Relaxed crystal structures

VSi2O6 (C2/c), relaxed in HSE06:
{"group": "C2/c", "cell": {"a": 9.509, "b": 8.564, "c": 5.304, "beta": 109.56}, "sites": [["V", "4e", 0, 0.1029, 0.25], ["Si", "8f", 0.203, 0.4146, 0.2517], ["O", "8f", 0.1136, 0.0726, 0.635], ["O", "8f", 0.1382, 0.2378, 0.2241], ["O", "8f", 0.1437, 0.4919, 0.9596]]}
